Relaxed point defects in VPO5 (Cc)

Each is one defect in a periodic cell, named by the atoms that it adds and removes. Nearby atoms may have rearranged, and its site needn't be the most stable one. Unless it was free, the lattice is the bulk crystal's, which may come from another functional.

Zr in place of one V atom (O50P10V9Zr, atomic moments summing to 0.8 μB), loosely relaxed in r2SCAN:
70
Lattice="-3.2408 6.9433 6.4873 6.8614 3.4717 -6.4663 -4.0002 6.9433 -6.5293" pbc="T T T"
V 1.303 8.837 -9.772
O -0.408 8.663 -9.076
O 2.077 9.375 -8.483
P -1.438 9.559 -8.405
O 0.994 12.137 -7.834
O 2.722 6.894 -7.254
O -0.833 10.407 -7.286
V 3.262 8.534 -6.477
V -0.343 12.046 -6.492
O -0.135 6.907 -6.218
O -0.091 13.875 -6.239
O 4.971 5.28 -5.713
O 1.533 8.682 -5.747
O -2.029 12.263 -5.729
O 0.417 4.526 -5.24
O 4.107 8.027 -5.22
O 0.467 11.517 -5.216
P 3.972 4.323 -5.102
P 0.46 7.8 -5.115
P -3.105 11.397 -5.065
P 0.496 14.766 -5.128
O -3.063 8.035 -4.942
O -0.622 8.736 -4.585
O -0.589 15.681 -4.584
O 2.885 5.203 -4.515
O 4.69 3.5 -4.03
O 1.051 6.961 -3.984
O -2.457 10.54 -3.964
O 1.104 13.909 -4.014
V -2.003 8.83 -3.283
V 1.607 12.235 -3.272
V 1.582 5.328 -3.189
O 1.81 10.417 -3.003
O -5.372 10.461 -3.034
O -1.717 13.948 -2.993
O 1.861 3.493 -2.922
O -1.742 6.978 -2.949
O 3.43 8.557 -2.655
O -3.746 8.647 -2.584
O -0.14 5.133 -2.512
O -0.109 12.114 -2.539
O -1.183 2.319 -1.988
P 2.402 9.433 -1.951
O 2.384 5.857 -1.913
P -1.178 6.059 -1.868
O -1.223 9.294 -1.946
P -4.78 9.56 -1.932
O -4.952 12.8 -1.932
P -1.156 13.028 -1.895
O 1.28 8.564 -1.411
O -2.26 12.136 -1.357
O 1.548 1.658 -1.292
O -2.273 5.143 -1.338
O 3.042 10.222 -0.824
O -4.138 10.393 -0.822
O -0.549 6.847 -0.718
Zr -0.075 1.656 -0.109
V -0.026 8.533 -0.04
V -3.604 12.021 -0.029
O -3.406 6.893 0.273
O 0.165 10.371 0.266
O 0.253 3.612 0.377
O -1.752 8.699 0.706
O -5.318 12.201 0.707
O 0.815 8.05 1.23
P -2.794 7.804 1.355
O -3.881 8.718 1.909
O -0.145 5.38 2.085
O -2.175 6.985 2.487
V -1.632 5.343 3.247

Zr in place of one V atom (O50P10V9Zr, charge +2, atomic moments summing to 0.9 μB), loosely relaxed in r2SCAN:
70
Lattice="-3.2408 6.9433 6.4873 6.8614 3.4717 -6.4663 -4.0002 6.9433 -6.5293" pbc="T T T"
O 0.673 10.383 -10.396
V 1.371 8.729 -9.735
O -0.375 8.525 -9.003
O 5.44 5.795 -8.522
O 2.179 9.253 -8.466
O 1.002 12.144 -7.818
O -0.915 10.491 -7.471
O 2.773 6.796 -7.304
V 3.277 8.487 -6.558
V -0.391 12.1 -6.544
O -0.124 13.909 -6.296
O -0.179 6.933 -6.205
O 1.506 8.72 -5.9
O -2.077 12.243 -5.773
O 4.067 7.965 -5.275
O 0.394 11.53 -5.266
O 0.534 4.647 -5.191
P 0.422 7.928 -5.209
O -3.191 8.093 -5.163
P 0.471 14.765 -5.156
P -3.17 11.433 -5.062
O -4.472 8.368 -4.901
O -0.646 8.816 -4.629
O -0.619 15.678 -4.608
P 3.407 3.902 -4.523
O 3.105 5.383 -4.487
O 1.003 13.836 -4.06
O 1.111 7.176 -4.008
O -2.533 10.481 -4.038
O 2.257 3.488 -3.382
V 1.47 12.149 -3.402
V 1.582 5.62 -3.317
V -1.984 8.86 -3.234
O 1.755 10.356 -3.053
O -1.708 6.999 -2.976
O -1.715 13.874 -3.016
O -5.315 10.5 -2.949
O -0.067 5.157 -2.618
O -0.215 11.977 -2.619
O 3.422 8.567 -2.532
O -3.659 8.689 -2.439
P 2.631 2.614 -2.028
O 2.346 5.985 -1.965
O -1.16 9.362 -1.965
P -1.149 6.032 -1.924
P 2.373 9.48 -1.921
O -4.98 12.87 -1.855
P -1.171 12.938 -1.91
P -4.745 9.58 -1.847
O 1.342 1.944 -1.659
O -2.204 5.078 -1.404
O -2.316 12.116 -1.351
O 1.265 8.653 -1.279
O -0.51 6.794 -0.754
O 2.954 10.389 -0.847
O -4.153 10.405 -0.696
Zr -0.235 1.895 -0.41
V -0.045 8.42 0.017
V -3.586 12.035 0.026
O -3.398 6.83 0.213
O 0.093 3.727 0.359
O -0.009 10.31 0.569
O -1.786 8.613 0.697
O -5.297 12.201 0.787
P -2.844 7.725 1.334
O 0.783 7.93 1.285
O -3.95 8.644 1.866
O -0.139 5.427 2.168
O -2.255 6.924 2.488
V -1.634 5.36 3.337

W in place of one P atom (O50P9V10W, charge +1), relaxed in r2SCAN:
70
Lattice="-3.2408 6.9433 6.4873 6.8614 3.4717 -6.4663 -4.0002 6.9433 -6.5293" pbc="T T T"
O 0.739 10.455 -10.51
V 1.245 8.789 -9.764
O -0.454 8.675 -8.965
O 2.099 9.301 -8.514
O 0.885 11.756 -7.662
O 2.742 6.945 -7.282
O -1.073 10.317 -7.142
V 3.295 8.595 -6.573
V -0.503 11.943 -6.366
O -0.097 13.763 -6.238
O -0.149 6.978 -6.137
O 1.568 8.763 -5.828
O 5.184 5.218 -5.748
O -2.209 12.202 -5.739
O -3.078 8.004 -5.349
O 4.078 8.101 -5.273
P 4.114 4.351 -5.103
O 0.445 4.65 -5.115
P 0.575 7.88 -5.101
P -3.242 11.245 -5.133
O 0.271 11.441 -5.066
P 0.445 14.712 -5.138
O -0.664 15.62 -4.645
O 3.062 5.29 -4.534
O -0.472 8.837 -4.531
O 1.2 7.037 -4
O -2.606 10.407 -4.018
O 1.055 13.918 -3.989
V -1.854 8.793 -3.334
V 1.728 5.373 -3.204
V 1.573 12.268 -3.217
O -1.543 6.982 -3.07
O -5.584 10.445 -3.117
O 1.948 3.55 -2.953
O -1.795 13.909 -2.978
O 1.794 10.45 -2.936
O -3.615 8.34 -2.757
O 3.437 8.649 -2.581
O 0.016 5.188 -2.457
O -0.158 12.1 -2.501
O -1.242 2.381 -1.968
O -1.219 9.339 -1.975
O -4.913 12.822 -2.043
O 2.523 5.88 -1.914
P -1.07 6.096 -1.898
W -4.796 9.383 -1.932
P 2.418 9.534 -1.863
P -1.179 13.033 -1.866
P 2.445 2.601 -1.842
O 1.304 1.686 -1.427
O -2.213 5.219 -1.41
O 1.356 8.626 -1.271
O -2.273 12.169 -1.253
O 3.102 10.35 -0.766
O -0.545 6.942 -0.739
O -3.998 10.377 -0.713
V 0.035 1.571 -0.045
V -0.021 8.581 0.033
V -3.583 12.123 0.096
O -3.386 6.976 0.185
O 0.208 3.417 0.273
O 0.235 10.402 0.302
O -1.776 8.79 0.701
O -5.35 12.122 0.66
P -2.836 7.878 1.309
O 0.734 8.052 1.338
O -3.952 8.728 1.88
O -0.319 5.208 1.959
O -2.191 7.041 2.431
V -1.713 5.433 3.179

W in place of one P atom (O50P9V10W, atomic moments summing to 1 μB), loosely relaxed in r2SCAN:
70
Lattice="-3.2408 6.9433 6.4873 6.8614 3.4717 -6.4663 -4.0002 6.9433 -6.5293" pbc="T T T"
O 0.743 10.458 -10.506
V 1.246 8.784 -9.764
O -0.454 8.671 -8.963
O 2.104 9.293 -8.514
O 0.891 11.756 -7.668
O 2.76 6.934 -7.291
O -1.072 10.321 -7.151
V 3.296 8.591 -6.562
V -0.501 11.95 -6.379
O -0.095 13.771 -6.244
O -0.148 6.977 -6.124
O 1.57 8.757 -5.829
O -2.209 12.215 -5.754
O 5.195 5.22 -5.742
O -3.071 8.011 -5.346
O 4.081 8.108 -5.254
P 4.12 4.354 -5.1
O 0.481 4.639 -5.084
P 0.567 7.879 -5.103
P -3.232 11.255 -5.132
O 0.271 11.451 -5.074
P 0.45 14.723 -5.145
O -0.673 15.616 -4.648
O 3.079 5.303 -4.529
O -0.46 8.848 -4.523
O 1.211 7.048 -3.993
O -2.602 10.426 -4.018
O 1.042 13.915 -3.991
V -1.843 8.796 -3.311
V 1.726 5.387 -3.213
V 1.57 12.271 -3.223
O -1.53 6.973 -3.057
O -5.58 10.448 -3.125
O 1.957 3.548 -2.964
O -1.789 13.903 -2.978
O 1.797 10.452 -2.936
O -3.614 8.34 -2.757
O 3.438 8.652 -2.578
O -0.156 12.092 -2.513
O 0.031 5.186 -2.438
O -4.911 12.817 -2.054
O -1.247 2.384 -1.97
P 2.446 2.606 -1.851
O 2.533 5.878 -1.917
P -1.064 6.091 -1.888
O -1.209 9.342 -1.947
W -4.79 9.385 -1.937
P 2.421 9.537 -1.862
P -1.172 13.028 -1.866
O 1.306 1.693 -1.429
O -2.199 5.208 -1.402
O 1.365 8.63 -1.264
O -2.259 12.161 -1.257
O 3.107 10.358 -0.771
O -0.538 6.938 -0.728
O -4.007 10.364 -0.699
V 0.042 1.579 -0.041
V -0.025 8.581 0.035
V -3.553 12.09 0.114
O -3.382 6.989 0.183
O 0.214 3.425 0.275
O 0.241 10.413 0.306
O -1.776 8.802 0.712
O -5.352 12.138 0.681
P -2.836 7.883 1.306
O 0.731 8.059 1.347
O -3.954 8.732 1.882
O -0.313 5.221 1.951
O -2.195 7.049 2.432
V -1.712 5.431 3.168

Ge in place of one V atom (GeO50P10V9, charge -1), loosely relaxed in r2SCAN:
70
Lattice="-3.2408 6.9433 6.4873 6.8614 3.4717 -6.4663 -4.0002 6.9433 -6.5293" pbc="T T T"
V 1.228 8.805 -9.741
O -0.512 8.65 -9.02
O 2.03 9.334 -8.467
O 0.951 12.134 -7.785
O 2.743 6.897 -7.272
O -0.935 10.369 -7.253
V 3.274 8.537 -6.481
V -0.412 12.026 -6.485
O -0.15 6.901 -6.211
O -0.172 13.859 -6.206
O 1.534 8.684 -5.82
O -2.149 12.199 -5.823
O 5.176 5.263 -5.747
O 0.401 4.546 -5.213
O 4.04 8.018 -5.18
P -3.191 11.272 -5.174
O 0.384 11.499 -5.204
P 4.118 4.347 -5.138
P 0.482 7.812 -5.132
P 0.45 14.766 -5.128
O -3.031 8.035 -5.022
O -0.644 15.647 -4.551
O 3.028 5.229 -4.543
O -0.527 8.75 -4.541
O 4.715 3.472 -4.032
O 1.138 6.952 -4.044
O -2.542 10.485 -4.044
O 1.106 13.937 -4.023
V -2.114 8.708 -3.434
V 1.641 5.324 -3.248
V 1.638 12.305 -3.228
O -1.805 6.872 -3.036
O -5.414 10.474 -2.975
O -1.794 13.913 -2.957
O 1.838 3.493 -2.931
O 1.897 10.503 -2.906
O -0.112 12.122 -2.554
O -0.091 5.159 -2.541
O -3.814 8.619 -2.549
O 3.533 8.701 -2.492
O -1.304 9.211 -2.099
O -1.205 2.435 -1.969
O 2.422 5.862 -1.962
O -4.792 12.82 -2.003
P -1.159 6.06 -1.918
P -4.808 9.542 -1.896
P -1.159 13.006 -1.881
P 2.424 2.584 -1.827
P 2.505 9.6 -1.81
O 1.343 1.66 -1.279
O -2.209 5.146 -1.293
O 1.404 8.679 -1.302
O -2.227 12.097 -1.3
O -0.523 6.932 -0.832
O -4.16 10.386 -0.793
O 3.126 10.401 -0.672
V -0.022 8.586 -0.067
V -3.626 12.022 -0.012
Ge 0.085 1.587 0.117
O 0.206 3.455 0.249
O 0.235 10.416 0.249
O -3.388 6.899 0.271
O -1.762 8.734 0.66
O -5.372 12.187 0.67
O 0.742 8.051 1.232
P -2.778 7.826 1.345
O -0.263 5.258 1.928
O -3.867 8.726 1.913
O -2.125 7.004 2.455
V -1.595 5.352 3.249

Ge in place of one V atom (GeO50P10V9, charge +1), loosely relaxed in r2SCAN:
70
Lattice="-3.2408 6.9433 6.4873 6.8614 3.4717 -6.4663 -4.0002 6.9433 -6.5293" pbc="T T T"
O 0.694 10.414 -10.407
V 1.304 8.764 -9.681
O -0.433 8.625 -9.012
O 2.084 9.29 -8.392
P -1.445 9.538 -8.333
O 0.992 12.121 -7.777
O 2.753 6.882 -7.214
O -0.813 10.378 -7.232
V 3.23 8.566 -6.449
V -0.347 12.044 -6.449
O -0.085 6.868 -6.257
O -0.152 13.878 -6.193
O -2.082 12.156 -5.792
O 1.492 8.709 -5.748
O 5.127 5.386 -5.408
O -4.352 8.255 -5.344
P -3.203 11.231 -5.295
O 0.398 4.519 -5.199
O 4.024 8.041 -5.169
P 0.451 7.776 -5.13
O 0.478 11.58 -5.144
P 0.484 14.794 -5.127
P 4.04 4.28 -4.963
O -0.706 8.623 -4.62
O 2.927 5.189 -4.511
O -0.584 15.681 -4.511
O -2.627 10.28 -4.244
O 1.082 6.955 -4.003
O 1.15 13.924 -4.032
V -2.015 8.809 -3.261
V 1.649 12.284 -3.315
V 1.571 5.321 -3.182
O 1.853 10.475 -3.059
O -5.403 10.437 -2.983
O -1.811 6.989 -2.934
O -1.724 13.895 -2.937
O 1.836 3.471 -2.843
O -0.164 5.165 -2.554
O 3.504 8.653 -2.594
O -3.731 8.645 -2.527
O -0.033 12.132 -2.52
O -1.194 9.414 -2.039
P 2.467 9.562 -1.961
O -4.787 12.773 -2.044
O -1.126 2.356 -1.948
O 2.364 5.865 -1.912
P -1.183 6.077 -1.862
P -4.786 9.545 -1.89
P -1.111 12.989 -1.842
O 1.378 8.684 -1.365
O -2.239 5.164 -1.274
O -2.173 12.049 -1.307
O 1.56 1.583 -1.195
O 3.09 10.456 -0.897
O -0.492 6.913 -0.784
O -4.145 10.383 -0.782
Ge -0.068 1.803 -0.54
O 0.216 3.569 0
V 0.062 8.542 -0.017
V -3.584 11.997 -0.019
O -3.382 6.93 0.286
O 0.36 10.395 0.32
O -1.685 8.733 0.68
O -5.345 12.222 0.681
P -2.721 7.828 1.349
O 0.847 7.991 1.253
O -0.259 5.18 1.871
O -3.801 8.757 1.931
O -2.084 7.002 2.46
V -1.584 5.311 3.204

Ge in place of one V atom (GeO50P10V9, charge +3), loosely relaxed in r2SCAN:
70
Lattice="-3.2408 6.9433 6.4873 6.8614 3.4717 -6.4663 -4.0002 6.9433 -6.5293" pbc="T T T"
O 2.736 8.814 -11.025
O 0.75 10.431 -10.46
V 1.389 8.795 -9.74
O -0.406 8.597 -9.128
O 2.102 9.314 -8.412
P -1.302 9.57 -8.408
O -2.342 8.389 -7.836
O 0.966 12.143 -7.745
O 2.745 6.892 -7.198
O -0.732 10.303 -7.238
O -2.789 8.716 -6.572
V 3.214 8.561 -6.401
V -0.357 12.054 -6.436
O -0.118 6.862 -6.227
O -0.233 13.868 -6.155
O -2.129 12.019 -5.849
O 1.46 8.7 -5.736
O 5.005 5.355 -5.541
O 0.412 4.503 -5.213
P -3.264 11.221 -5.216
P 0.419 7.771 -5.108
O 3.979 8.057 -5.09
O 0.455 11.595 -5.124
P 0.496 14.793 -5.149
P 4.016 4.28 -4.998
O -0.735 8.613 -4.58
O 2.903 5.114 -4.399
O -2.743 10.216 -4.22
O 1.066 6.969 -3.967
O 1.145 13.928 -4.048
V 1.633 12.294 -3.332
V 1.553 5.371 -3.155
V -2.055 8.738 -3.219
O -5.427 10.446 -2.972
O 1.883 10.503 -2.986
O -1.658 13.927 -2.977
O -1.825 6.942 -2.884
O 1.806 3.427 -2.798
O -3.807 8.579 -2.578
O -0.163 5.136 -2.515
O -0.023 12.137 -2.5
O 3.519 8.705 -2.396
O -1.146 2.436 -1.968
O -1.281 9.384 -1.995
O -4.763 12.778 -2.02
O 2.349 5.874 -1.87
P -4.797 9.528 -1.9
P 2.413 9.592 -1.855
P -1.098 13.021 -1.851
P -1.182 6.037 -1.808
O 1.309 8.691 -1.345
O -2.186 12.098 -1.334
O -2.231 5.118 -1.205
O -4.082 10.337 -0.818
O -0.496 6.88 -0.736
O 2.95 10.498 -0.717
Ge -0.666 1.866 -0.354
V 0.036 8.514 0.028
V -3.555 11.964 -0.043
O -0.08 3.599 0.156
O -3.404 6.914 0.307
O 0.259 10.369 0.338
O -5.341 12.16 0.58
O -1.696 8.694 0.736
O 0.89 7.993 1.269
P -2.751 7.806 1.381
O -0.267 5.255 1.909
O -3.839 8.749 1.928
O -2.152 6.984 2.517
V -1.643 5.322 3.281

Ge in place of one V atom (GeO50P10V9, atomic moments summing to 0.8 μB), loosely relaxed in r2SCAN:
70
Lattice="-3.2408 6.9433 6.4873 6.8614 3.4717 -6.4663 -4.0002 6.9433 -6.5293" pbc="T T T"
O 0.74 10.423 -10.543
V 1.248 8.802 -9.729
O -0.497 8.659 -9.032
O 2.031 9.333 -8.444
O 0.974 12.116 -7.797
O -0.908 10.373 -7.25
O 2.728 6.913 -7.24
V 3.237 8.57 -6.465
V -0.379 12.014 -6.466
O -0.119 6.866 -6.26
O -0.135 13.839 -6.168
O 1.486 8.709 -5.793
O -2.122 12.194 -5.813
O 5.16 5.289 -5.703
O 0.431 4.52 -5.229
P 0.449 7.785 -5.158
O -3.187 8.01 -5.21
O 4.015 8.048 -5.174
P -3.196 11.281 -5.209
O 0.418 11.488 -5.186
P 4.111 4.345 -5.106
P 0.491 14.753 -5.097
O -0.676 8.668 -4.64
O 3.009 5.214 -4.517
O -0.589 15.649 -4.517
O -2.563 10.443 -4.096
O 1.086 6.963 -4.04
O 1.15 13.927 -3.979
V -2.064 8.781 -3.349
V 1.613 5.323 -3.233
V 1.676 12.305 -3.189
O -1.819 6.948 -3
O -5.426 10.458 -2.994
O -1.768 13.912 -2.951
O 1.809 3.492 -2.898
O 1.883 10.501 -2.935
O -0.137 5.179 -2.552
O -3.802 8.622 -2.626
O 3.516 8.682 -2.511
O -0.058 12.146 -2.514
O -1.264 9.309 -2.066
O 2.391 5.874 -1.957
O -4.792 12.787 -2.006
O -1.132 2.345 -1.862
P -1.181 6.087 -1.9
P -4.806 9.532 -1.925
P -1.139 13.016 -1.864
P 2.45 2.589 -1.823
P 2.477 9.569 -1.843
O -2.246 5.185 -1.288
O 1.369 8.664 -1.331
O -2.193 12.069 -1.319
O 1.403 1.63 -1.25
O -0.529 6.943 -0.812
O -4.12 10.353 -0.829
O 3.078 10.39 -0.709
Ge -0.098 1.698 -0.163
V 0.004 8.573 -0.021
V -3.591 11.983 -0.033
O 0.2 3.499 0.185
O -3.42 6.934 0.305
O 0.263 10.403 0.27
O -1.74 8.732 0.69
O -5.327 12.158 0.687
O 0.791 8.033 1.257
P -2.768 7.835 1.373
O -0.263 5.249 1.917
O -3.833 8.757 1.971
O -2.116 7.001 2.474
V -1.599 5.342 3.241

Ge in place of one V atom (GeO50P10V9, charge +2, atomic moments summing to 0.9 μB), loosely relaxed in r2SCAN:
70
Lattice="-3.2408 6.9433 6.4873 6.8614 3.4717 -6.4663 -4.0002 6.9433 -6.5293" pbc="T T T"
O 0.774 10.459 -10.585
V 1.218 8.801 -9.768
O -0.527 8.66 -9.047
O 2.013 9.316 -8.485
O 1.077 12.054 -7.817
O 2.726 6.901 -7.278
O -0.985 10.376 -7.275
V -0.303 11.991 -6.568
V 3.249 8.541 -6.504
O -0.101 13.819 -6.262
O -0.18 6.908 -6.187
O 5.116 5.222 -5.901
O 1.504 8.706 -5.787
O -2.068 12.272 -5.778
O -3.385 9.063 -5.564
P 4.092 4.319 -5.163
O 0.446 4.555 -5.2
O 4.078 8.026 -5.24
O 0.436 11.487 -5.234
P 0.458 7.821 -5.119
P 0.455 14.73 -5.147
P -2.949 11.511 -4.84
O 3.041 5.247 -4.582
O -0.62 15.617 -4.565
O -0.634 8.733 -4.538
O 1.11 6.989 -4.01
O 1.073 13.828 -4.039
O -2.308 10.652 -3.804
V 1.665 5.358 -3.263
V 1.54 12.215 -3.315
V -1.888 8.831 -3.136
O 1.828 3.519 -2.992
O -5.393 10.425 -3.005
O -1.795 13.9 -2.989
O -1.713 7.021 -2.923
O 1.781 10.408 -2.911
O 3.403 8.519 -2.635
O -3.671 8.701 -2.629
O -0.071 5.188 -2.499
O -0.13 12.1 -2.536
O -1.219 2.348 -1.967
O 2.489 5.833 -1.979
P 2.412 2.614 -1.9
P 2.378 9.381 -1.924
P -4.737 9.547 -1.917
O -4.978 12.777 -1.938
P -1.184 13.021 -1.882
P -1.137 6.056 -1.847
O -1.134 9.31 -1.825
O 1.287 1.694 -1.382
O -2.257 5.147 -1.366
O 1.331 8.502 -1.306
O -2.259 12.12 -1.305
O 3.122 10.169 -0.795
O -4.128 10.375 -0.796
O -0.562 6.856 -0.677
Ge -0.364 1.503 -0.619
V -3.597 12.021 0.013
V -0.026 8.506 0.057
O -3.4 6.903 0.241
O 0.231 10.336 0.261
O 0.388 3.421 0.598
O -5.334 12.158 0.734
O -1.755 8.705 0.776
O 0.793 8.023 1.341
P -2.801 7.769 1.362
O -3.918 8.649 1.944
O -0.176 5.333 2.056
O -2.2 6.925 2.484
V -1.691 5.297 3.274

Mn in place of one V atom (MnO50P10V9, atomic moments summing to 2 μB), loosely relaxed in r2SCAN:
70
Lattice="-3.2408 6.9433 6.4873 6.8614 3.4717 -6.4663 -4.0002 6.9433 -6.5293" pbc="T T T"
O 0.77 10.455 -10.559
V 1.237 8.803 -9.747
O -0.52 8.669 -9.058
O 2.016 9.333 -8.459
O 0.997 12.097 -7.795
O 2.72 6.918 -7.264
O -0.936 10.375 -7.271
V 3.239 8.565 -6.484
V -0.382 12.016 -6.488
O -0.162 6.902 -6.231
O -0.149 13.841 -6.199
O 5.142 5.289 -5.782
O 1.484 8.722 -5.806
O -2.117 12.189 -5.794
O -3.243 8.017 -5.316
O 0.422 4.555 -5.222
O 4.014 8.035 -5.195
P -3.161 11.269 -5.155
O 0.408 11.479 -5.21
P 4.113 4.347 -5.128
P 0.451 7.813 -5.147
P 0.472 14.745 -5.112
O -0.647 8.702 -4.58
O 3.027 5.242 -4.55
O -0.603 15.647 -4.532
O 1.112 6.982 -4.045
O -2.513 10.45 -4.034
O 1.125 13.908 -4.01
V 1.63 5.345 -3.256
V -1.996 8.823 -3.249
V 1.641 12.273 -3.214
O -1.784 6.995 -2.966
O -5.411 10.442 -2.985
O -1.794 13.921 -2.961
O 1.822 3.518 -2.949
O 1.853 10.458 -2.916
O -0.118 5.197 -2.556
O -3.745 8.644 -2.577
O 3.512 8.659 -2.513
O -0.112 12.129 -2.541
O 2.417 5.869 -1.971
O -1.201 9.345 -1.968
O -4.813 12.793 -1.998
O -1.194 2.374 -1.936
P 2.43 2.61 -1.86
P -1.161 6.083 -1.884
P -4.79 9.535 -1.903
P -1.161 13.019 -1.878
P 2.474 9.547 -1.827
O 1.339 1.668 -1.333
O -2.242 5.175 -1.318
O 1.384 8.622 -1.296
O -2.231 12.101 -1.311
O -0.519 6.914 -0.773
O -4.136 10.369 -0.8
O 3.092 10.347 -0.693
Mn -0.042 1.647 -0.087
V 0.016 8.553 0.005
V -3.614 12.013 -0.02
O 0.255 3.437 0.269
O -3.399 6.92 0.276
O 0.253 10.385 0.275
O -1.732 8.719 0.703
O -5.351 12.171 0.685
O 0.801 8.035 1.298
P -2.77 7.817 1.366
O -0.248 5.226 1.943
O -3.848 8.717 1.951
O -2.121 6.971 2.46
V -1.612 5.33 3.251

Mn in place of one V atom (MnO50P10V9, charge -1, atomic moments summing to 2.9 μB), loosely relaxed in r2SCAN:
70
Lattice="-3.2408 6.9433 6.4873 6.8614 3.4717 -6.4663 -4.0002 6.9433 -6.5293" pbc="T T T"
O 0.731 10.417 -10.543
V 1.256 8.815 -9.732
O -0.48 8.662 -9.034
O 2.042 9.342 -8.445
O 0.962 12.134 -7.791
O -0.889 10.385 -7.256
O 2.733 6.903 -7.249
V 3.255 8.553 -6.478
V -0.391 12.021 -6.471
O -0.117 6.877 -6.241
O -0.14 13.854 -6.183
O 1.516 8.696 -5.803
O -2.121 12.219 -5.803
O 5.118 5.289 -5.714
O 0.419 4.522 -5.225
O 4.035 8.035 -5.185
O -3.184 8.133 -5.172
P -3.182 11.299 -5.174
O 0.408 11.495 -5.191
P 4.107 4.345 -5.109
P 0.472 7.793 -5.144
P 0.484 14.756 -5.102
O -0.601 8.7 -4.6
O 2.993 5.2 -4.515
O -0.6 15.649 -4.524
O 1.115 6.953 -4.041
O -2.539 10.496 -4.048
O 1.136 13.924 -3.994
V -2.116 8.743 -3.434
V 1.618 5.308 -3.228
V 1.667 12.283 -3.197
O -1.844 6.9 -3.058
O -5.415 10.469 -2.987
O 1.826 3.488 -2.897
O 1.891 10.479 -2.921
O -1.77 13.916 -2.95
O -0.133 5.172 -2.563
O -3.818 8.613 -2.591
O 3.523 8.675 -2.502
O -0.08 12.13 -2.524
O -1.318 9.262 -2.13
O -4.793 12.803 -1.998
O -1.153 2.37 -1.921
O 2.393 5.861 -1.947
P -1.194 6.079 -1.937
P -4.805 9.538 -1.914
P -1.145 13.009 -1.872
P 2.458 2.579 -1.812
P 2.493 9.568 -1.81
O -2.242 5.166 -1.309
O 1.369 8.652 -1.329
O -2.207 12.079 -1.312
O 1.43 1.636 -1.244
O -0.558 6.955 -0.858
O -4.134 10.37 -0.816
O 3.092 10.352 -0.67
Mn -0.025 1.674 -0.026
V -0.001 8.574 -0.041
V -3.603 12.002 -0.023
O 0.222 3.503 0.241
O -3.401 6.915 0.285
O 0.238 10.388 0.28
O -1.747 8.726 0.676
O -5.336 12.171 0.69
O 0.776 8.018 1.238
P -2.772 7.828 1.359
O -0.256 5.276 1.936
O -3.849 8.738 1.935
O -2.125 7 2.466
V -1.602 5.348 3.253
